Relaxed structures from a DFT study of the asymmetric 90.0° tilt grain boundary about [110], (-1 1 0)/(0 0 -1) in CsCl-type NiAl

They can include metastable forms and reference structures, such as a clean host or a free molecule. Learned potentials proposed many of the starting structures, and made any amorphous part.

A form of the boundary (166 Al and 166 Ni atoms), relaxed in r2SCAN:
332
Lattice="4.05 0 -0.0007 0 20.1481 0.0032 -2.0278 -5.0634 48.5322" pbc="T T T"
Ni 1.013 0.003 0.998
Al 3.037 1.449 1.014
Ni 1.012 2.897 1.01
Al 3.037 4.344 1.016
Ni 1.012 5.782 1.012
Al 3.037 7.215 1.016
Ni 1.012 8.655 1.015
Al 3.037 10.079 1.018
Ni 1.012 11.503 1.013
Al 3.037 12.929 1.013
Ni 1.012 14.353 1.011
Al 3.037 15.802 0.999
Ni 1.012 17.249 0.998
Al 3.037 18.699 1.004
Ni 3.036 -0.003 3.017
Al 1.011 1.445 3.029
Ni 3.037 2.896 3.028
Al 1.011 4.347 3.031
Ni 3.036 5.789 3.047
Al 1.011 7.221 3.03
Ni 3.035 8.659 3.035
Ni 3.036 14.359 3.027
Al 1.011 15.799 3.004
Ni 3.036 17.24 3.007
Al 1.011 18.693 3.008
Al 1.011 10.08 3.061
Ni 3.037 11.502 3.055
Al 1.011 12.93 3.054
Ni 1.01 -0.042 5.036
Al 3.035 1.436 5.026
Ni 1.01 2.92 5.047
Al 3.035 4.36 5.03
Ni 1.01 14.407 5.047
Ni 1.009 17.207 5.003
Al 3.035 18.656 5.012
Ni 1.01 5.827 5.073
Al 3.035 7.245 5.059
Ni 1.01 8.621 5.073
Al 3.035 10.06 5.093
Ni 1.01 11.504 5.108
Al 3.035 12.954 5.08
Al 3.035 15.807 5.052
Ni 3.034 -0.084 7.004
Al 1.009 1.446 6.99
Ni 3.034 2.939 7.01
Ni 3.034 5.838 7.012
Al 1.009 18.587 6.978
Al 1.009 4.426 7.061
Al 1.009 10.011 7.084
Ni 3.033 11.501 7.103
Al 1.008 12.996 7.061
Ni 3.033 14.444 7.12
Al 1.009 15.829 7.129
Ni 3.034 17.206 7.101
Al 1.009 7.188 7.23
Ni 3.034 8.576 7.175
Ni 1.008 -0.148 8.777
Ni 1.01 2.974 8.877
Ni 1.007 11.502 8.944
Al 3.034 1.417 8.987
Al 3.035 4.324 9.001
Al 3.032 10.147 9.15
Al 3.033 12.944 9.079
Ni 1.009 14.418 9.141
Al 3.033 18.721 9.117
Al 3.032 7.204 9.246
Ni 1.008 17.311 9.242
Ni 1.007 8.691 9.258
Al 3.033 15.849 9.254
Ni 1.008 5.589 9.725
Ni 1.01 1.296 10.557
Al 1.008 12.791 10.928
Al 1.008 -1.031 11.131
Ni 3.032 14.183 11.128
Ni 3.032 8.957 11.163
Ni 3.034 17.453 11.193
Al 1.008 3.551 11.309
Al 1.007 10.243 11.266
Al 1.008 15.778 11.298
Al 3.033 5.492 11.415
Al 1.007 7.485 11.403
Al 3.034 1.52 11.633
Ni 3.03 11.657 12.322
Ni 3.034 -0.609 12.798
Ni 1.008 5.485 12.85
Ni 3.034 3.559 12.926
Ni 3.032 7.318 12.94
Ni 1.004 13.847 12.906
Ni 1.009 17.6 12.921
Ni 1.009 1.487 12.979
Ni 3.032 15.711 12.973
Al 3.031 9.585 13.757
Al 1.005 11.58 13.912
Al 3.03 13.567 14.086
Al 1.007 7.563 14.201
Al 1.008 -0.533 14.261
Al 3.034 1.457 14.327
Al 1.008 3.502 14.304
Al 3.032 5.489 14.344
Al 1.007 15.671 14.34
Al 3.033 17.653 14.28
Ni 3.031 11.499 15.414
Ni 1.007 9.619 15.485
Ni 3.032 7.64 15.58
Ni 1.006 13.533 15.559
Ni 3.033 -0.536 15.735
Ni 1.009 1.481 15.702
Ni 3.033 3.505 15.729
Ni 1.007 5.529 15.717
Ni 3.033 15.597 15.704
Ni 1.007 17.648 15.74
Al 1.007 7.605 17.035
Al 3.032 9.607 16.984
Al 1.007 11.558 16.97
Al 3.031 13.521 17.002
Al 1.008 3.516 17.137
Al 3.032 5.579 17.107
Al 1.007 15.563 17.103
Al 3.033 17.604 17.142
Al 1.007 -0.511 17.157
Al 3.033 1.49 17.15
Ni 3.033 3.538 18.535
Ni 1.007 5.569 18.509
Ni 3.031 7.606 18.456
Ni 1.007 9.6 18.458
Ni 3.033 11.561 18.485
Ni 1.007 13.531 18.451
Ni 3.032 15.555 18.496
Ni 1.007 17.596 18.546
Ni 3.032 -0.525 18.578
Ni 1.007 1.506 18.562
Al 3.032 5.572 19.946
Al 1.007 7.583 19.926
Al 3.032 9.574 19.933
Al 1.007 11.57 19.938
Al 3.032 13.562 19.934
Al 1.007 15.56 19.949
Al 1.007 -0.523 19.99
Al 3.032 1.511 19.984
Al 1.007 3.541 19.97
Al 3.032 17.587 19.975
Ni 3.032 -0.521 21.414
Ni 1.006 1.511 21.416
Ni 3.032 3.54 21.397
Ni 1.007 5.562 21.382
Ni 3.032 7.568 21.391
Ni 1.007 9.568 21.395
Ni 3.032 11.57 21.403
Ni 1.007 13.57 21.402
Ni 3.032 15.575 21.396
Ni 1.008 17.593 21.397
Al 1.007 -0.519 22.832
Al 3.032 1.513 22.831
Al 1.007 3.536 22.825
Al 3.032 5.547 22.822
Al 1.007 7.556 22.823
Al 3.032 9.56 22.831
Al 1.007 11.567 22.836
Al 3.032 13.58 22.835
Al 1.007 15.59 22.833
Al 3.032 17.605 22.833
Ni 1.007 -2.528 24.266
Ni 3.032 -0.508 24.255
Ni 1.007 1.512 24.255
Ni 3.032 3.528 24.264
Ni 1.006 5.542 24.26
Ni 3.032 7.546 24.266
Ni 1.007 9.55 24.273
Ni 3.031 11.564 24.268
Ni 1.006 13.581 24.277
Ni 3.032 15.6 24.277
Al -1.019 -2.513 25.7
Al 1.006 -0.498 25.699
Al -1.018 1.513 25.698
Al 1.007 3.525 25.697
Al -1.019 5.532 25.702
Al 1.007 7.537 25.71
Al -1.018 9.546 25.711
Al 1.006 11.556 25.707
Al -1.018 13.58 25.702
Al 1.007 15.612 25.7
Ni 1.006 -2.5 27.135
Ni -1.019 -0.482 27.137
Ni 1.007 1.523 27.13
Ni -1.019 3.522 27.13
Ni 1.006 5.524 27.138
Ni -1.018 7.525 27.142
Ni -1.019 11.553 27.135
Ni 1.007 13.581 27.117
Ni -1.019 15.614 27.119
Ni 1.006 9.53 27.151
Al -1.019 13.582 28.549
Al 1.006 15.615 28.542
Al -1.019 -2.494 28.558
Al 1.006 -0.468 28.584
Al -1.018 1.53 28.599
Al 1.006 3.522 28.595
Al -1.019 5.519 28.6
Al 1.007 7.51 28.607
Al -1.019 9.521 28.586
Al 1.006 11.552 28.563
Ni 1.006 -2.503 29.986
Ni -1.019 -0.462 30.037
Ni -1.019 3.531 30.048
Ni 1.006 9.523 30.023
Ni -1.019 11.554 29.997
Ni 1.006 13.586 29.97
Ni -1.019 15.618 29.955
Ni 1.007 1.561 30.081
Ni 1.007 5.492 30.074
Ni -1.018 7.486 30.077
Al -1.019 -2.511 31.391
Al 1.006 -0.47 31.43
Al -1.018 9.514 31.425
Al 1.006 11.576 31.396
Al -1.02 13.602 31.382
Al 1.006 15.603 31.375
Al -1.018 1.571 31.531
Al -1.018 5.486 31.548
Al 1.007 7.487 31.498
Al 1.007 3.534 31.563
Ni 1.006 -2.555 32.793
Ni -1.02 -0.504 32.828
Ni 1.007 9.563 32.816
Ni -1.019 11.587 32.804
Ni 1.004 13.612 32.83
Ni -1.019 15.628 32.798
Ni 1.008 1.559 32.974
Ni 1.007 5.473 33.048
Ni -1.018 7.452 32.953
Ni -1.017 3.593 33.119
Al 1.006 -0.579 34.193
Al -1.019 9.604 34.188
Al 1.005 11.591 34.229
Al -1.021 13.635 34.205
Al -1.02 -2.56 34.252
Al 1.007 7.529 34.331
Al 1.005 15.625 34.272
Al -1.017 1.526 34.447
Al 1.008 3.512 34.62
Al -1.018 5.508 34.776
Ni 1.005 -2.507 35.611
Ni -1.018 -0.619 35.56
Ni 1.009 1.246 35.626
Ni -1.018 7.774 35.592
Ni -1.021 11.533 35.606
Ni 1.004 13.605 35.554
Ni 1.006 9.608 35.683
Ni -1.021 15.701 35.734
Ni -1.016 3.435 36.21
Al -1.021 13.573 36.899
Al 1.006 7.607 37.13
Al -1.019 9.601 37.118
Al 1.006 -0.686 37.235
Al 1.005 11.541 37.224
Ni -1.021 -2.361 37.34
Al 1.007 4.849 37.267
Ni -1.019 0.91 37.405
Ni -1.019 6.135 37.37
Al 1.005 16.123 37.402
Al 1.006 2.301 37.604
Ni 1.004 13.796 37.976
Ni 1.005 9.503 38.808
Ni 1.005 -2.218 39.29
Al -1.02 -0.756 39.278
Ni 1.007 6.401 39.274
Al -1.019 7.888 39.287
Al -1.02 -3.629 39.416
Ni 1.005 0.675 39.392
Al -1.018 4.945 39.383
Al -1.02 2.148 39.454
Al -1.021 10.769 39.532
Al -1.021 13.675 39.546
Ni 1.006 3.591 39.589
Ni 1.004 12.118 39.655
Ni 1.005 15.241 39.756
Al 1.004 7.904 41.303
Ni -1.021 -2.113 41.431
Al 1.005 -0.737 41.404
Ni -1.02 0.649 41.413
Ni -1.02 3.592 41.43
Al 1.005 5.082 41.449
Ni -1.021 6.516 41.358
Al 1.005 2.097 41.472
Ni -1.021 9.254 41.52
Al 1.004 10.666 41.472
Ni -1.02 12.153 41.522
Al 1.004 13.646 41.543
Ni -1.021 15.176 41.529
Al 1.004 -3.495 41.555
Ni 1.003 3.589 43.424
Al -1.022 5.032 43.44
Al -1.022 -3.564 43.521
Ni 1.004 -2.115 43.53
Al -1.021 -0.715 43.481
Ni 1.003 0.685 43.486
Al -1.021 2.138 43.453
Ni 1.004 6.471 43.459
Al -1.022 7.847 43.474
Ni 1.003 9.266 43.46
Al -1.022 10.733 43.502
Ni 1.003 12.172 43.486
Al -1.022 13.656 43.507
Ni 1.003 15.134 43.496
Al 1.002 -3.6 45.524
Ni -1.023 -2.148 45.525
Al 1.002 -0.707 45.529
Ni -1.023 0.733 45.505
Al 1.002 2.162 45.479
Ni -1.023 3.59 45.478
Al 1.002 5.012 45.472
Ni -1.022 6.433 45.498
Al 1.002 7.872 45.502
Ni -1.023 9.303 45.485
Al 1.002 10.745 45.501
Ni -1.024 12.196 45.505
Al 1.002 13.647 45.503
Ni -1.023 15.095 45.515
Al -1.024 -3.607 47.529
Ni 1.001 -2.157 47.534
Al -1.024 -0.71 47.534
Ni 1.001 0.739 47.522
Al -1.024 2.163 47.519
Ni 1.002 3.59 47.52
Al -1.024 5.013 47.515
Ni 1.001 6.437 47.517
Al -1.024 7.877 47.517
Ni 1.001 9.31 47.521
Al -1.024 10.748 47.516
Ni 1.001 12.196 47.523
Al -1.024 13.643 47.518
Ni 1.001 15.089 47.534

A form of the boundary (171 Al and 171 Ni atoms), relaxed in r2SCAN:
342
Lattice="4.05 0 0.0002 0 20.1481 -0.0141 0.0084 8.2729 50.0062" pbc="T T T"
Al 0 0 0
Ni 2.024 1.451 0
Al 0 2.903 0.001
Ni 2.025 4.35 0.003
Al 0 5.791 0.002
Ni 2.026 7.229 0.002
Al 0 8.649 0.002
Ni 2.025 10.074 0
Al 0.002 11.464 0.004
Ni 2.027 12.884 0.004
Al 0.002 14.322 0.003
Ni 2.027 15.764 0.002
Al 0.002 17.21 0.005
Ni 2.028 18.662 0.006
Ni 0.001 1.454 2.004
Al 2.026 2.906 2.01
Ni 0.001 4.353 2.017
Al 2.026 5.787 2.022
Ni 0.002 7.223 2.042
Al 2.026 8.645 2.045
Ni 0.001 10.069 2.039
Al 2.026 11.495 2.038
Ni 0 12.92 2.033
Al 2.026 14.36 2.012
Ni 4.05 15.8 2.01
Al 2.025 17.246 2.008
Ni 0 18.699 2.003
Al 2.026 20.151 2.01
Ni 2.027 1.473 4.009
Al 0.002 2.916 4.019
Ni 2.027 4.356 4.036
Ni 2.026 12.938 4.05
Al 0.001 14.368 4.036
Ni 2.026 15.789 4.028
Al 0.001 17.239 4.012
Ni 2.025 18.692 4.009
Al 0.001 20.157 4.015
Al 0.002 5.772 4.056
Ni 2.026 7.195 4.07
Al 0.001 8.635 4.086
Ni 2.026 10.069 4.085
Al 0.001 11.501 4.076
Ni 0.002 1.507 6.016
Al 2.027 2.935 6.031
Al 2.027 17.219 5.996
Ni 0.002 18.67 6.009
Al 2.027 20.168 5.975
Ni 0.002 4.351 6.088
Al 2.027 5.751 6.125
Ni 0.002 7.146 6.1
Al 2.027 8.608 6.107
Ni 0.002 10.073 6.121
Al 2.027 11.532 6.099
Ni 0.002 12.983 6.078
Al 2.027 14.375 6.085
Ni 0.002 15.78 6.064
Ni 2.029 1.51 7.92
Ni 2.027 18.654 7.869
Al 0.003 20.181 7.953
Al 0.004 2.864 8.12
Al 0.003 8.589 8.081
Ni 2.027 10.082 8.095
Al 0.002 11.566 8.078
Ni 2.027 15.832 8.072
Al 0.002 17.228 8.07
Ni 2.028 4.28 8.181
Al 0.003 5.71 8.206
Ni 2.028 7.131 8.183
Ni 2.027 13.026 8.166
Al 0.002 14.438 8.195
Ni 2.027 20.141 9.748
Ni 0.003 18.815 9.867
Ni 0.003 10.079 9.976
Al 2.028 17.548 9.992
Al 2.028 2.632 10.149
Al 2.028 8.707 10.117
Al 2.028 11.453 10.119
Ni 0.002 21.407 10.079
Al 2.029 5.713 10.233
Ni 0.003 7.28 10.18
Ni 0.003 12.891 10.174
Al 2.028 14.436 10.185
Ni 0.004 4.123 10.259
Ni 0.003 16.154 10.533
Al 2.034 20.34 12.022
Al 0.006 2.423 12.148
Ni 2.03 4.123 12.082
Ni 2.028 7.452 12.059
Ni 2.029 12.713 12.065
Al 0.005 18.201 12.122
Al 0.005 5.844 12.177
Al 0.003 8.749 12.187
Al 0.004 11.402 12.167
Al 0.002 14.214 12.231
Al 2.028 16.22 12.246
Ni 2.029 10.11 13.093
Ni 0.007 20.312 13.481
Ni 0.002 16.247 13.638
Ni 2.03 18.296 13.577
Ni 2.033 22.242 13.613
Ni 0.005 4.092 13.786
Ni 2.033 5.842 13.772
Ni 2.026 14.42 13.758
Al 2.031 8.118 14.609
Al 2.028 12.152 14.59
Al 0.004 10.135 14.713
Al 0.007 6.169 14.999
Al 4.052 14.179 14.997
Al 0.006 18.294 15.003
Al 2.031 20.265 14.997
Al 2.031 4.001 15.107
Al 2.028 16.32 15.076
Al 0.006 22.205 15.057
Ni 2.029 10.151 16.133
Ni 0.004 8.197 16.287
Ni 0.005 12.115 16.266
Ni 2.031 6.181 16.391
Ni 2.028 14.141 16.366
Ni 0.004 16.237 16.448
Ni 2.031 18.284 16.45
Ni 0.007 4.114 16.489
Ni 0.006 20.239 16.482
Ni 2.031 22.201 16.505
Al 2.03 8.206 17.729
Al 0.004 10.163 17.711
Al 2.029 12.118 17.711
Al 0.005 6.182 17.816
Al 0.004 14.152 17.79
Al 2.029 16.191 17.845
Al 2.031 4.14 17.876
Al 0.005 18.224 17.882
Al 2.031 20.234 17.915
Al 0.006 22.251 17.909
Ni 2.03 6.189 19.218
Ni 0.005 8.197 19.192
Ni 2.029 10.168 19.213
Ni 0.005 12.135 19.177
Ni 2.029 14.142 19.188
Ni 0.006 4.154 19.271
Ni 0.005 16.179 19.255
Ni 2.03 18.204 19.294
Ni 0.006 20.23 19.334
Ni 2.031 22.263 19.313
Al 2.031 4.157 20.707
Al 0.005 6.177 20.682
Al 2.03 8.174 20.671
Al 0.005 10.169 20.669
Al 2.03 12.163 20.659
Al 0.004 14.154 20.663
Al 2.03 16.167 20.69
Al 0.005 18.196 20.722
Al 2.031 20.232 20.739
Al 0.006 22.272 20.732
Ni 0.005 4.152 22.137
Ni 2.031 6.164 22.135
Ni 0.005 8.169 22.131
Ni 2.03 10.17 22.137
Ni 0.005 12.167 22.124
Ni 2.03 14.167 22.124
Ni 0.005 16.174 22.127
Ni 2.03 18.198 22.146
Ni 0.006 20.23 22.159
Ni 2.031 22.267 22.151
Al 2.031 4.135 23.571
Al 0.005 6.151 23.571
Al 2.03 8.161 23.571
Al 0.005 10.171 23.572
Al 2.03 12.178 23.566
Al 0.005 14.179 23.561
Al 2.03 16.188 23.563
Al 0.006 18.203 23.569
Al 2.031 20.23 23.574
Al 0.006 22.261 23.572
Ni 2.031 6.138 25.015
Ni 0.005 8.158 25.017
Ni 2.03 10.176 25.011
Ni 0.005 12.189 25.013
Ni 2.03 14.193 25.006
Ni 0.006 16.197 24.999
Ni 2.031 18.21 25.001
Ni 0.006 20.228 24.995
Ni 2.03 22.248 24.996
Ni 0.005 24.267 24.992
Al 0.005 6.125 26.439
Al 2.03 8.156 26.437
Al 0.005 10.183 26.443
Al 2.03 12.198 26.449
Al 2.031 16.208 26.446
Al 0.006 18.215 26.44
Al 2.031 20.225 26.441
Al 0.005 22.235 26.44
Al 2.03 24.251 26.441
Al 0.006 14.207 26.451
Ni 2.03 6.119 27.861
Ni 0.005 8.156 27.853
Ni 2.031 10.188 27.866
Ni 0.006 12.212 27.884
Ni 2.031 14.219 27.888
Ni 0.006 16.219 27.888
Ni 2.031 18.216 27.875
Ni 0.006 20.217 27.88
Ni 2.03 22.222 27.877
Ni 0.005 24.234 27.875
Al 0.005 6.114 29.28
Al 2.03 8.154 29.273
Al 0.006 10.19 29.29
Al 2.031 12.219 29.322
Al 0.006 14.232 29.349
Al 0.006 18.218 29.343
Al 2.031 20.212 29.341
Al 0.005 22.209 29.33
Al 2.03 24.229 29.305
Al 2.031 16.223 29.353
Ni 2.029 6.123 30.699
Ni 4.055 8.156 30.678
Ni 2.031 10.182 30.718
Ni 0.005 24.232 30.74
Ni 0.006 12.207 30.757
Ni 2.031 14.244 30.824
Ni 0.006 16.251 30.835
Ni 2.031 18.218 30.799
Ni 0.006 20.189 30.82
Ni 2.031 22.197 30.794
Al 4.055 6.135 32.103
Al 2.03 8.152 32.097
Al 0.005 10.162 32.129
Al 2.03 24.246 32.136
Al 2.031 12.195 32.167
Al 0.007 14.234 32.222
Al 0.005 22.204 32.196
Al 2.031 16.268 32.301
Al 0.006 18.223 32.301
Al 2.031 20.18 32.283
Ni 2.03 6.185 33.507
Ni 4.055 8.147 33.53
Ni 4.054 24.273 33.523
Ni 2.03 10.102 33.562
Ni 0.007 12.149 33.564
Ni 2.033 14.245 33.646
Ni 2.03 22.205 33.62
Ni 0.006 16.271 33.746
Ni 0.007 20.189 33.724
Ni 2.031 18.235 33.879
Al 2.033 12.066 34.936
Al 2.03 24.385 34.905
Al 4.055 6.181 34.955
Al 2.03 8.121 35.015
Al 4.055 10.092 35.009
Al 0.009 14.207 35.015
Al 4.054 22.217 35.013
Al 0.007 18.251 35.299
Al 2.033 16.234 35.422
Al 2.03 20.268 35.403
Ni 2.028 22.544 36.24
Ni 4.055 24.294 36.226
Ni 2.035 13.966 36.254
Ni 2.028 6.144 36.399
Ni 2.031 10.09 36.435
Ni 0.009 12.139 36.374
Ni 4.054 8.074 36.531
Ni 2.032 18.276 36.919
Al 2.033 12.166 37.766
Al 0.008 14.172 37.781
Al 0.006 16.984 37.845
Al 0.008 19.637 37.824
Al 4.056 22.542 37.835
Al 0.006 10.185 37.889
Ni 2.032 15.673 37.947
Ni 2.031 24.263 37.929
Al 4.054 25.963 37.864
Al 2.027 8.046 37.99
Ni 2.033 20.934 37.953
Ni 0.008 12.232 39.479
Al 2.033 13.95 39.827
Ni 0.007 15.495 39.838
Ni 0.008 21.106 39.831
Al 2.032 22.673 39.779
Ni 0.007 24.263 39.753
Ni 0.008 6.979 39.933
Al 2.033 16.933 39.893
Al 2.033 19.679 39.895
Al 2.033 25.754 39.863
Al 2.033 10.838 40.02
Ni 0.008 18.307 40.036
Ni 0.008 9.571 40.145
Ni 2.034 8.245 40.264
Al 0.009 13.948 41.816
Ni 2.034 15.36 41.846
Ni 2.033 21.255 41.829
Al 0.008 22.676 41.805
Ni 2.032 24.107 41.831
Al 0.009 11.158 41.942
Ni 2.034 12.554 41.94
Al 0.008 16.82 41.934
Ni 2.033 18.304 41.917
Al 0.008 19.797 41.931
Al 0.007 25.522 41.891
Al 0.008 8.205 42.059
Ni 2.034 9.732 42.143
Ni 2.032 26.876 42.092
Ni 0.009 12.606 43.948
Al 2.034 14.012 43.927
Ni 0.009 15.403 43.933
Al 2.034 16.854 43.913
Ni 0.009 18.313 43.891
Al 2.034 19.778 43.905
Ni 0.009 21.24 43.912
Al 2.034 22.635 43.887
Ni 0.008 24.035 43.924
Al 2.034 8.218 44.037
Ni 0.009 9.716 44.002
Al 2.034 11.167 44.016
Al 2.033 25.451 43.981
Ni 0.009 26.879 43.996
Al 0.009 16.885 45.935
Ni 2.035 18.317 45.927
Al 0.009 19.751 45.926
Ni 2.034 21.191 45.942
Al 0.01 8.229 45.997
Ni 2.036 9.694 46.003
Al 0.01 11.147 45.999
Ni 2.035 12.597 45.984
Al 0.01 14.018 45.976
Ni 2.034 15.448 45.962
Al 0.009 22.614 45.956
Ni 2.034 24.03 45.976
Al 0.009 25.47 45.992
Ni 2.034 26.913 46.003
Al 2.035 8.235 48.002
Ni 0.01 9.687 48.008
Al 2.035 11.14 48.004
Ni 0.011 12.586 48.001
Al 2.035 14.026 48
Ni 0.01 15.466 47.979
Al 2.035 16.892 47.974
Ni 0.01 18.317 47.973
Al 2.035 19.741 47.967
Ni 0.009 21.163 47.97
Al 2.035 22.599 47.99
Ni 0.01 24.033 47.995
Al 2.035 25.48 48.002
Ni 0.01 26.932 48.008
